Relaxed structures: Im-3m Mo(110) on P63/mmc Tl(10-11)

6 cells of Mo(110) on 2 of Tl(10-11), with [001] along [2-1-1-3]; the film is strained by +4.8% and +0.2% in the plane and −1.8% along its normal. The learned potential PET-MAD placed the film on the substrate, for up to three pairs of terminations. DFT then relaxed up to 6 Å on each side of the interface, with the rest of the substrate held and the rest of the film rigid, and the same atoms of each slab alone.

The interface (Mo36Tl20), relaxed in r2SCAN+rVV10:
56
Lattice="1.7494 6.3083 0 -6.9977 0 0 0 0 38.4" pbc="T T F"
Tl -3.482 1.352 7.194
Tl 0.016 1.352 7.194
Tl -3.487 4.662 7.571
Tl 0.012 4.662 7.571
Tl -5.234 2.72 9.875
Tl -1.735 2.72 9.875
Tl -5.25 6.106 10.265
Tl -1.752 6.106 10.265
Tl -3.499 4.125 12.477
Tl 0 4.125 12.477
Tl -5.248 1.214 12.92
Tl -1.749 1.214 12.92
Tl -1.783 5.686 15.246
Tl -5.289 5.552 15.29
Tl -3.12 2.675 15.489
Tl 0.317 2.549 15.636
Tl -5.394 0.31 17.991
Tl -1.875 0.985 17.979
Tl -4.618 3.498 18.081
Tl -1.109 4.207 18.052
Mo -0.21 0.668 20.493
Mo -4.575 1.718 20.481
Mo -1.982 2.759 20.476
Mo 0.656 3.83 20.498
Mo -3.687 4.893 20.47
Mo -1.1 5.932 20.467
Mo -5.015 0.149 22.603
Mo -2.404 1.198 22.605
Mo 0.225 2.251 22.582
Mo -4.143 3.302 22.606
Mo -1.531 4.35 22.6
Mo 1.103 5.404 22.578
Mo -0.21 0.672 24.766
Mo -4.588 1.726 24.769
Mo -1.959 2.772 24.768
Mo 0.662 3.825 24.766
Mo -3.712 4.88 24.768
Mo -1.083 5.926 24.767
Mo -5.021 0.147 26.952
Mo -2.397 1.198 26.952
Mo 0.227 2.25 26.952
Mo -4.147 3.301 26.952
Mo -1.522 4.352 26.952
Mo 1.102 5.404 26.952
Mo -0.211 0.67 29.144
Mo -4.585 1.721 29.144
Mo -1.96 2.773 29.144
Mo 0.664 3.824 29.144
Mo -3.71 4.875 29.144
Mo -1.086 5.927 29.144
Mo -5.025 0.148 31.204
Mo -2.401 1.2 31.204
Mo 0.223 2.251 31.204
Mo -4.15 3.303 31.204
Mo -1.526 4.354 31.204
Mo 1.098 5.405 31.204

The strained slab of Im-3m Mo(110) alone (Mo36), relaxed in r2SCAN+rVV10:
36
Lattice="1.7494 6.3083 0 -6.9977 0 0 0 0 24" pbc="T T F"
Mo -0.202 0.671 6.645
Mo -4.576 1.722 6.645
Mo -1.952 2.774 6.645
Mo 0.673 3.825 6.645
Mo -3.701 4.876 6.645
Mo -1.077 5.928 6.645
Mo -5.012 0.145 8.712
Mo -2.388 1.197 8.712
Mo 0.236 2.248 8.712
Mo -4.138 3.3 8.712
Mo -1.514 4.351 8.712
Mo 1.111 5.402 8.712
Mo -0.202 0.671 10.897
Mo -4.575 1.722 10.897
Mo -1.951 2.773 10.897
Mo 0.673 3.825 10.897
Mo -3.701 4.876 10.897
Mo -1.076 5.928 10.897
Mo -5.012 0.146 13.084
Mo -2.388 1.197 13.084
Mo 0.236 2.248 13.084
Mo -4.138 3.3 13.084
Mo -1.513 4.351 13.084
Mo 1.111 5.402 13.084
Mo -0.202 0.669 15.276
Mo -4.576 1.72 15.276
Mo -1.951 2.771 15.276
Mo 0.673 3.823 15.276
Mo -3.701 4.874 15.276
Mo -1.077 5.926 15.276
Mo -5.016 0.147 17.336
Mo -2.392 1.198 17.336
Mo 0.232 2.25 17.336
Mo -4.141 3.301 17.336
Mo -1.517 4.353 17.336
Mo 1.107 5.404 17.336
